Relaxed surfaces of Ba2WO2N2 (C2/m)

Miller indices refer to the conventional cell with roughly a = 12.4 Å, b = 6.1 Å, c = 7.7 Å, beta = 116.0°. A slab's termination, or an adsorbate's site, needn't be the most stable one. Unless it was free, the lattice is the bulk crystal's, which may come from another functional.

A (100) slab (8 Ba, 8 N, 8 O and 4 W atoms), relaxed in r2SCAN:
28
Lattice="6.0501 0 0 0 7.6512 0 0 0 26.7133" pbc="T T F"
Ba 0 3.22 8.038
O 3.025 2.358 8.709
N 1.586 4.885 9.239
N 4.464 4.885 9.239
Ba 3.025 7.397 9.465
O 0 1.274 9.552
W 3.025 3.912 9.716
W 0 0.837 11.35
Ba 0 5 11.482
O 3.025 3.846 11.597
N 1.455 7.459 11.658
N 4.595 7.459 11.658
O 0 2.323 12.479
Ba 3.025 1.716 13.154
Ba 3.025 5.935 13.559
O 0 5.328 14.234
N 1.455 0.192 15.055
N 4.595 0.192 15.055
O 3.025 3.805 15.116
Ba 0 2.651 15.231
W 0 6.814 15.363
W 3.025 3.74 16.997
Ba 3.025 0.254 17.248
O 0 6.377 17.161
N 1.586 2.766 17.474
N 4.464 2.766 17.474
O 3.025 5.293 18.004
Ba 0 4.431 18.675

A (001) slab (8 Ba, 8 N, 8 O and 4 W atoms), relaxed in r2SCAN:
28
Lattice="6.0501 0 0 -3.025 6.3567 0 0 0 27.8307" pbc="T T F"
O 0 0.157 8.03
O 3.025 3.249 8
Ba 3.025 0.632 8.874
Ba 0 2.824 8.946
W 3.025 4.878 8.911
N -1.558 4.811 9.973
N 1.558 4.811 9.973
N 1.449 1.571 11.024
N 4.601 1.571 11.024
W 0 1.489 12.092
Ba 3.025 3.54 12.076
Ba 0 5.779 12.125
O 3.025 6.237 13.036
O 0 3.083 13.081
O 0 6.209 14.75
O 3.025 3.055 14.794
W 3.025 1.446 15.739
Ba 0 3.513 15.705
Ba 3.025 5.752 15.754
N 1.576 1.364 16.807
N 4.474 1.364 16.807
N -1.558 4.481 17.858
N 1.558 4.481 17.858
Ba 3.025 0.111 18.884
W 3.025 4.414 18.92
Ba 0 2.303 18.957
O 3.025 2.778 19.8
O 3.025 6.043 19.831

A (11-1) slab (12 Ba, 12 N, 12 O and 6 W atoms), relaxed in r2SCAN:
42
Lattice="7.0398 0 0 1.3506 7.9232 0 0 0 28.9287" pbc="T T F"
Ba 1.936 3.4 8.03
N 3.094 1.04 8.271
Ba 5.725 0.164 8.547
O 4.091 4.785 8.574
N 6.398 2.717 8.877
O 7.163 5.495 9.153
W 5.703 4.319 9.366
W 2.725 0.868 10.006
O 2.477 7.827 10.224
N 2.305 2.54 10.562
O 4.328 0.293 10.816
Ba 2.645 5.357 10.982
N 5.301 4.207 11.125
Ba 6.879 1.972 11.627
Ba 6.284 6.236 12.618
N 0.979 4.047 12.998
Ba 3.561 2.858 13.162
O 1.62 7.762 13.333
N 3.816 5.654 13.59
O 3.309 0.457 14.248
W 3.173 7.223 14.216
O 6.061 2.632 14.681
W 7.547 3.79 14.712
N 6.905 5.358 15.339
O 2.06 3.251 15.596
Ba 5.809 0.231 15.767
N 2.702 6.965 15.93
Ba 4.436 4.777 16.31
Ba 2.491 1.117 17.301
N 5.419 6.805 17.804
Ba 1.035 5.655 17.947
O 5.042 2.796 18.113
N 7.065 0.549 18.367
O 1.203 3.185 18.704
W 6.645 2.221 18.922
W 5.017 6.694 19.563
O 3.558 5.517 19.775
N 2.972 0.372 20.052
Ba 3.645 2.925 20.382
O 6.63 6.227 20.354
N 6.276 2.049 20.658
Ba 1.745 7.613 20.899

A (20-1) slab (8 Ba, 8 N, 8 O and 4 W atoms), relaxed in r2SCAN:
28
Lattice="6.0501 0 0 3.025 7.4465 0 0 0 26.8889" pbc="T T F"
Ba 6.05 5.412 8.072
O 3.025 6.128 8.739
N 1.51 3.675 9.238
N 4.54 3.675 9.238
Ba 6.05 1.267 9.383
O 3.025 0.011 9.499
W 3.025 4.547 9.714
W 3.025 0.409 11.308
O 3.025 4.774 11.574
N 1.568 1.384 11.729
N 4.482 1.384 11.729
Ba 6.05 3.82 11.664
O 6.05 6.368 12.456
Ba 3.025 7.085 13.15
Ba 3.025 2.868 13.739
O 6.05 3.584 14.433
N 1.457 1.122 15.16
N 4.593 1.122 15.16
Ba 6.05 6.132 15.225
O 3.025 5.178 15.315
W 6.05 2.097 15.581
W 3.025 5.405 17.175
O 6.05 2.494 17.39
Ba 3.025 1.239 17.506
N 4.54 6.277 17.651
N 7.56 6.277 17.651
O 3.025 3.824 18.15
Ba 6.05 4.54 18.817

A (001) slab (12 Ba, 12 N, 12 O and 6 W atoms), relaxed in r2SCAN with the first 18 atoms held:
42
Lattice="6.0501 0 0 -3.025 6.3567 0 0 0 34.6743" pbc="T T F"
O 3.025 6.23 13.046
O 0 3.093 13.087
O 0 6.199 14.744
O 3.025 3.062 14.785
W 3.025 1.445 15.725
Ba 0 3.498 15.699
Ba 3.025 5.758 15.754
N 1.576 1.373 16.79
N 4.474 1.373 16.79
N -1.576 4.498 17.885
N 1.576 4.498 17.885
Ba 3.025 0.112 18.921
W 3.025 4.425 18.95
Ba 0 2.373 18.975
O 3.025 2.809 19.889
O 3.025 6.028 19.931
O 0 2.778 21.587
O 0 5.997 21.629
O 0 0.155 8.033
O 3.025 3.245 8.003
Ba 3.025 0.629 8.88
W 3.025 4.875 8.912
Ba 0 2.82 8.955
N -1.558 4.81 9.975
N 1.558 4.81 9.975
N 1.447 1.569 11.035
N 4.603 1.569 11.035
W 0 1.489 12.105
Ba 3.025 3.543 12.08
Ba 0 5.777 12.13
Ba 0 0.094 22.544
Ba 3.025 2.328 22.594
W 0 4.381 22.569
N -1.447 4.301 23.639
N 1.447 4.301 23.639
N 1.558 1.061 24.7
N 4.492 1.061 24.7
Ba 0 3.05 25.72
W 3.025 0.995 25.762
Ba 3.025 5.242 25.794
O 0 5.715 26.641
O 3.025 2.625 26.671
